Relaxed structures: Pm-3m FeCo(110) on P63/m Nb3Se4(10-10)

6 cells of FeCo(110) on 2 of Nb3Se4(10-10), with [1-12] along [0001]; the film is strained by +2.7% and +0.2% in the plane and −1.6% along its normal. The learned potential PET-MAD placed the film on the substrate, for up to three pairs of terminations. DFT then relaxed up to 6 Å on each side of the interface, with the rest of the substrate held and the rest of the film rigid, and the same atoms of each slab alone.

The interface (36 Co, 36 Fe, 24 Nb and 32 Se atoms), relaxed in r2SCAN+rVV10:
128
Lattice="6.9392 0 0 0 10.063 0 0 0 40.96" pbc="T T F"
Se 0.869 1.86 6.659
Se 4.339 1.86 6.659
Se 2.605 4.972 6.982
Se 6.075 4.972 6.982
Se 2.605 8.7 7.181
Se 6.074 8.7 7.181
Nb 0.871 6.86 7.736
Nb 4.34 6.86 7.736
Nb 2.603 1.245 8.449
Nb 6.073 1.245 8.449
Nb 0.866 3.576 8.588
Nb 4.336 3.576 8.588
Nb 2.603 7.922 9.705
Nb 6.073 7.922 9.705
Se 0.869 9.981 10.031
Se 4.339 9.981 10.031
Se 0.869 6.017 10.118
Se 4.338 6.017 10.118
Se 2.602 2.945 10.405
Se 6.071 2.945 10.405
Nb 2.602 0.666 12.006
Nb 6.072 0.666 12.006
Se 2.602 8.146 12.411
Se 6.072 8.146 12.411
Se 0.867 1.917 13.457
Se 4.337 1.917 13.457
Nb 0.867 9.397 13.861
Nb 4.337 9.397 13.861
Se 0.867 7.041 15.37
Se 4.337 7.041 15.37
Se 2.602 0 15.839
Se 6.072 0 15.839
Se 2.602 3.927 15.892
Se 6.072 3.927 15.892
Nb 0.867 2.046 16.251
Nb 4.337 2.046 16.251
Nb 2.602 6.411 17.178
Nb 6.072 6.411 17.178
Nb 0.871 8.675 17.409
Nb 4.332 8.679 17.402
Nb 2.588 2.986 18.328
Nb 6.088 2.977 18.31
Se 0.871 1.089 18.671
Se 4.332 1.109 18.681
Se 0.862 5.044 18.747
Se 4.342 5.022 18.747
Se 2.611 8.04 19.223
Se 6.061 8.046 19.224
Nb 2.62 5.712 20.692
Nb 6.049 5.72 20.712
Se 6.112 3.03 21.044
Se 2.552 3.097 21.113
Se 0.9 7.03 22.22
Se 4.299 6.825 22.34
Nb 4.411 4.151 22.509
Nb 0.763 4.415 22.492
Fe 6.136 2.069 24.439
Fe 6.141 7.042 24.403
Fe 3.83 0.408 24.504
Co 3.841 7.951 24.544
Fe 1.53 8.77 24.458
Co 1.514 1.221 24.607
Fe 3.801 5.434 24.608
Co 1.503 6.168 24.559
Co 6.143 9.608 24.606
Co 3.839 2.891 24.658
Fe 1.584 3.655 24.679
Co 6.131 4.515 24.652
Fe 0.357 0.362 26.479
Co 4.986 1.206 26.505
Fe 2.659 2.015 26.538
Co 0.336 2.863 26.549
Fe 0.368 5.403 26.52
Co 5.013 6.257 26.516
Fe 2.677 7.09 26.484
Co 0.36 7.906 26.465
Fe 4.993 8.754 26.475
Co 2.673 9.574 26.483
Fe 4.978 3.719 26.552
Co 2.678 4.574 26.58
Fe 3.825 0.358 28.489
Co 1.507 1.192 28.511
Fe 6.131 2.033 28.504
Co 3.82 2.878 28.521
Fe 1.51 3.717 28.513
Co 6.143 4.565 28.519
Fe 3.837 5.415 28.508
Co 1.52 6.246 28.507
Fe 6.147 7.085 28.493
Co 3.828 7.921 28.499
Fe 1.509 8.75 28.483
Co 6.139 9.589 28.497
Fe 0.357 0.366 30.485
Co 4.983 1.204 30.485
Fe 2.67 2.043 30.485
Co 0.357 2.882 30.485
Fe 4.983 3.72 30.485
Co 2.67 4.559 30.485
Fe 0.357 5.397 30.485
Co 4.983 6.236 30.485
Fe 2.67 7.075 30.485
Co 0.357 7.913 30.485
Fe 4.983 8.752 30.485
Co 2.67 9.59 30.485
Fe 3.827 0.366 32.453
Co 1.513 1.204 32.453
Fe 6.14 2.043 32.453
Co 3.827 2.882 32.453
Fe 1.513 3.72 32.453
Co 6.14 4.559 32.453
Fe 3.827 5.397 32.453
Co 1.513 6.236 32.453
Fe 6.14 7.075 32.453
Co 3.827 7.913 32.453
Fe 1.513 8.752 32.453
Co 6.14 9.59 32.453
Fe 0.357 0.366 34.42
Co 4.983 1.204 34.42
Fe 2.67 2.043 34.42
Co 0.357 2.882 34.42
Fe 4.983 3.72 34.42
Co 2.67 4.559 34.42
Fe 0.357 5.397 34.42
Co 4.983 6.236 34.42
Fe 2.67 7.075 34.42
Co 0.357 7.913 34.42
Fe 4.983 8.752 34.42
Co 2.67 9.59 34.42

The strained slab of Pm-3m FeCo(110) alone (36 Co and 36 Fe atoms), relaxed in r2SCAN+rVV10:
72
Lattice="6.9392 0 0 0 10.063 0 0 0 23.04" pbc="T T F"
Fe 3.638 0.247 6.568
Co 1.324 1.086 6.632
Fe 5.951 1.924 6.568
Co 3.637 2.763 6.632
Fe 1.325 3.602 6.568
Co 5.95 4.44 6.632
Fe 3.638 5.279 6.568
Co 1.324 6.117 6.632
Fe 5.951 6.956 6.568
Co 3.637 7.795 6.632
Fe 1.325 8.633 6.568
Co 5.95 9.472 6.632
Fe 0.167 0.248 8.519
Co 4.793 1.087 8.544
Fe 2.48 1.925 8.519
Co 0.167 2.764 8.544
Fe 4.793 3.602 8.519
Co 2.48 4.441 8.544
Fe 0.167 5.279 8.519
Co 4.793 6.118 8.544
Fe 2.48 6.957 8.519
Co 0.167 7.795 8.544
Fe 4.793 8.634 8.519
Co 2.48 9.472 8.544
Fe 3.638 0.247 10.521
Co 1.325 1.085 10.528
Fe 5.951 1.924 10.521
Co 3.638 2.762 10.528
Fe 1.325 3.601 10.521
Co 5.951 4.439 10.528
Fe 3.638 5.278 10.521
Co 1.325 6.117 10.528
Fe 5.951 6.955 10.521
Co 3.638 7.794 10.528
Fe 1.325 8.632 10.521
Co 5.951 9.471 10.528
Fe 0.168 0.247 12.504
Co 4.794 1.085 12.504
Fe 2.481 1.924 12.504
Co 0.168 2.763 12.504
Fe 4.794 3.601 12.504
Co 2.481 4.44 12.504
Fe 0.168 5.278 12.504
Co 4.794 6.117 12.504
Fe 2.481 6.956 12.504
Co 0.168 7.794 12.504
Fe 4.794 8.633 12.504
Co 2.481 9.471 12.504
Fe 3.638 0.247 14.472
Co 1.325 1.085 14.472
Fe 5.951 1.924 14.472
Co 3.638 2.763 14.472
Fe 1.325 3.601 14.472
Co 5.951 4.44 14.472
Fe 3.638 5.278 14.472
Co 1.325 6.117 14.472
Fe 5.951 6.956 14.472
Co 3.638 7.794 14.472
Fe 1.325 8.633 14.472
Co 5.951 9.471 14.472
Fe 0.168 0.247 16.439
Co 4.794 1.085 16.439
Fe 2.481 1.924 16.439
Co 0.168 2.763 16.439
Fe 4.794 3.601 16.439
Co 2.481 4.44 16.439
Fe 0.168 5.278 16.439
Co 4.794 6.117 16.439
Fe 2.481 6.956 16.439
Co 0.168 7.794 16.439
Fe 4.794 8.633 16.439
Co 2.481 9.471 16.439

The interface (36 Co, 36 Fe, 24 Nb and 32 Se atoms), relaxed in r2SCAN+rVV10:
128
Lattice="6.9392 0 0 0 10.063 0 0 0 40.96" pbc="T T F"
Nb 2.604 5.599 6.799
Nb 6.074 5.599 6.799
Se 2.607 3.124 6.951
Se 6.077 3.124 6.951
Se 0.867 7.002 8.079
Se 4.336 7.002 8.079
Nb 0.873 4.362 8.486
Nb 4.343 4.362 8.486
Se 0.868 2.028 10.002
Se 4.338 2.028 10.002
Se 2.605 5.046 10.48
Se 6.074 5.046 10.48
Se 2.602 8.973 10.546
Se 6.072 8.973 10.546
Nb 0.867 7.095 10.9
Nb 4.336 7.095 10.9
Nb 2.604 1.397 11.811
Nb 6.073 1.397 11.811
Nb 0.867 3.652 12.039
Nb 4.337 3.652 12.039
Nb 2.602 8.017 12.966
Nb 6.072 8.017 12.966
Se 0.867 6.136 13.324
Se 4.337 6.136 13.324
Se 0.867 0 13.378
Se 4.337 0 13.378
Se 2.602 3.022 13.847
Se 6.072 3.022 13.847
Nb 2.602 0.666 15.355
Nb 6.072 0.666 15.355
Se 2.602 8.146 15.76
Se 6.072 8.146 15.76
Se 0.867 1.917 16.805
Se 4.337 1.917 16.805
Nb 0.867 9.397 17.21
Nb 4.337 9.397 17.21
Se 0.873 6.989 18.677
Se 4.332 7.001 18.686
Se 2.604 0.02 19.17
Se 6.067 0.018 19.169
Se 6.074 3.93 19.246
Se 2.604 3.93 19.271
Nb 0.865 2.062 19.626
Nb 4.338 2.056 19.605
Nb 2.602 6.384 20.515
Nb 6.066 6.362 20.476
Nb 0.867 8.683 20.625
Nb 4.331 8.668 20.662
Nb 2.705 3.015 21.703
Nb 5.978 3.067 21.69
Se 4.356 1.081 22.094
Se 0.82 1.186 22.151
Se 4.346 5.093 22.17
Se 0.941 4.974 22.262
Se 6.096 8.035 22.424
Se 2.568 8.117 22.433
Fe 2.078 1.383 24.344
Fe 4.354 3.064 24.279
Co 6.67 2.215 24.44
Co 2.036 3.889 24.447
Fe 6.634 4.717 24.387
Fe 2.026 6.408 24.384
Fe 4.362 8.101 24.425
Fe 6.699 9.746 24.417
Co 4.386 0.532 24.531
Co 4.333 5.574 24.536
Co 6.653 7.225 24.617
Co 2.048 8.934 24.613
Co 0.897 0.539 26.398
Fe 5.526 1.388 26.39
Co 3.2 2.228 26.37
Fe 0.887 3.045 26.368
Co 5.508 3.872 26.382
Fe 3.182 4.717 26.394
Co 0.878 5.564 26.403
Fe 5.494 6.388 26.442
Co 3.201 7.231 26.418
Co 5.51 8.934 26.424
Fe 3.215 9.777 26.431
Fe 0.885 8.076 26.456
Co 4.365 0.546 28.408
Fe 2.048 1.381 28.387
Co 6.673 2.216 28.396
Fe 4.353 3.05 28.382
Co 2.035 3.883 28.396
Fe 6.664 4.719 28.389
Co 4.344 5.555 28.412
Fe 2.038 6.4 28.397
Co 6.662 7.239 28.42
Fe 4.354 8.083 28.402
Co 2.047 8.928 28.417
Fe 6.673 9.768 28.397
Co 0.886 0.534 30.381
Fe 5.512 1.372 30.381
Co 3.199 2.211 30.381
Fe 0.886 3.05 30.381
Co 5.512 3.888 30.381
Fe 3.199 4.727 30.381
Co 0.886 5.565 30.381
Fe 5.512 6.404 30.381
Co 3.199 7.242 30.381
Fe 0.886 8.081 30.381
Co 5.512 8.92 30.381
Fe 3.199 9.758 30.381
Co 4.355 0.534 32.349
Fe 2.042 1.372 32.349
Co 6.668 2.211 32.349
Fe 4.355 3.05 32.349
Co 2.042 3.888 32.349
Fe 6.668 4.727 32.349
Co 4.355 5.565 32.349
Fe 2.042 6.404 32.349
Co 6.668 7.242 32.349
Fe 4.355 8.081 32.349
Co 2.042 8.92 32.349
Fe 6.668 9.758 32.349
Co 0.886 0.534 34.317
Fe 5.512 1.372 34.317
Co 3.199 2.211 34.317
Fe 0.886 3.05 34.317
Co 5.512 3.888 34.317
Fe 3.199 4.727 34.317
Co 0.886 5.565 34.317
Fe 5.512 6.404 34.317
Co 3.199 7.242 34.317
Fe 0.886 8.081 34.317
Co 5.512 8.92 34.317
Fe 3.199 9.758 34.317
